Relaxed structures: PdSe2

In PdSe2, one Pd atom in 8 was replaced by Y, Er or Lu. All runs used one cell of 24 atoms, in which the atoms and the lattice relaxed.

PdSe2 (Pa-3), relaxed in MS0 (VASP):
{"group": "Pa-3", "cell": {"a": 6.198}, "sites": [["Pd", "4a", 0, 0, 0], ["Se", "8c", 0.1123, 0.6123, 0.8877]]}

Y substituting for Pd in PdSe2 (Pa-3), 1 in 8, relaxed in r2SCAN (our DFT code):
{"group": "R-3", "cell": {"a": 8.978, "c": 21.814}, "sites": [["Pd", "3b", 0, 0, 0.5], ["Pd", "9d", 0, 0.5, 0.5], ["Pd", "9e", 0, 0.5, 0], ["Se", "6c", 0, 0, 0.195], ["Se", "6c", 0, 0, 0.3042], ["Se", "18f", 0.0186, 0.258, 0.5651], ["Se", "18f", 0.0207, 0.2798, 0.0701], ["Y", "3a", 0, 0, 0]]}

Y substituting for Pd in PdSe2 (Pa-3), 1 in 8, relaxed in PBEsol (our DFT code):
{"group": "R-3", "cell": {"a": 8.86, "c": 21.493}, "sites": [["Pd", "3b", 0, 0, 0.5], ["Pd", "9d", 0, 0.5, 0.5], ["Pd", "9e", 0, 0.5, 0], ["Se", "6c", 0, 0, 0.1923], ["Se", "6c", 0, 0, 0.3061], ["Se", "18f", 0.0135, 0.2551, 0.5646], ["Se", "18f", 0.0174, 0.2791, 0.0697], ["Y", "3a", 0, 0, 0]]}

Y substituting for Pd in PdSe2 (Pa-3), 1 in 8, relaxed in MS0 (VASP):
{"group": "R-3", "cell": {"a": 8.939, "c": 21.697}, "sites": [["Pd", "3b", 0, 0, 0.5], ["Pd", "9d", 0, 0.5, 0.5], ["Pd", "9e", 0, 0.5, 0], ["Se", "6c", 0, 0, 0.1936], ["Se", "6c", 0, 0, 0.3045], ["Se", "18f", 0.0162, 0.2565, 0.5654], ["Se", "18f", 0.019, 0.2813, 0.0706], ["Y", "3a", 0, 0, 0]]}

Y substituting for Pd in PdSe2 (Pa-3), 1 in 8, relaxed in HSE06 (our DFT code):
{"group": "R-3", "cell": {"a": 8.952, "c": 21.693}, "sites": [["Pd", "3b", 0, 0, 0.5], ["Pd", "9d", 0, 0.5, 0.5], ["Pd", "9e", 0, 0.5, 0], ["Se", "6c", 0, 0, 0.1953], ["Se", "6c", 0, 0, 0.3035], ["Se", "18f", 0.0187, 0.2568, 0.5655], ["Se", "18f", 0.0216, 0.2808, 0.0709], ["Y", "3a", 0, 0, 0]]}

Lu substituting for Pd in PdSe2 (Pa-3), 1 in 8, relaxed in r2SCAN (our DFT code):
{"group": "R-3", "cell": {"a": 8.951, "c": 21.75}, "sites": [["Lu", "3a", 0, 0, 0], ["Pd", "3b", 0, 0, 0.5], ["Pd", "9d", 0, 0.5, 0.5], ["Pd", "9e", 0, 0.5, 0], ["Se", "6c", 0, 0, 0.1952], ["Se", "6c", 0, 0, 0.3046], ["Se", "18f", 0.0179, 0.2584, 0.5649], ["Se", "18f", 0.0209, 0.2754, 0.0689]]}

Lu substituting for Pd in PdSe2 (Pa-3), 1 in 8, relaxed in PBEsol (our DFT code):
{"group": "R-3", "cell": {"a": 8.839, "c": 21.412}, "sites": [["Lu", "3a", 0, 0, 0], ["Pd", "3b", 0, 0, 0.5], ["Pd", "9d", 0, 0.5, 0.5], ["Pd", "9e", 0, 0.5, 0], ["Se", "6c", 0, 0, 0.1923], ["Se", "6c", 0, 0, 0.3064], ["Se", "18f", 0.0131, 0.2555, 0.5643], ["Se", "18f", 0.0172, 0.2747, 0.0684]]}

Lu substituting for Pd in PdSe2 (Pa-3), 1 in 8, relaxed in MS0 (VASP):
{"group": "R-3", "cell": {"a": 8.904, "c": 21.636}, "sites": [["Lu", "3a", 0, 0, 0], ["Pd", "3b", 0, 0, 0.5], ["Pd", "9d", 0, 0.5, 0.5], ["Pd", "9e", 0, 0.5, 0], ["Se", "6c", 0, 0, 0.1939], ["Se", "6c", 0, 0, 0.305], ["Se", "18f", 0.0157, 0.2572, 0.5651], ["Se", "18f", 0.0191, 0.2761, 0.0692]]}

Lu substituting for Pd in PdSe2 (Pa-3), 1 in 8, relaxed in HSE06 (our DFT code):
{"group": "R-3", "cell": {"a": 8.932, "c": 21.643}, "sites": [["Lu", "3a", 0, 0, 0], ["Pd", "3b", 0, 0, 0.5], ["Pd", "9d", 0, 0.5, 0.5], ["Pd", "9e", 0, 0.5, 0], ["Se", "6c", 0, 0, 0.1955], ["Se", "6c", 0, 0, 0.3039], ["Se", "18f", 0.0181, 0.2575, 0.5654], ["Se", "18f", 0.022, 0.2774, 0.07]]}
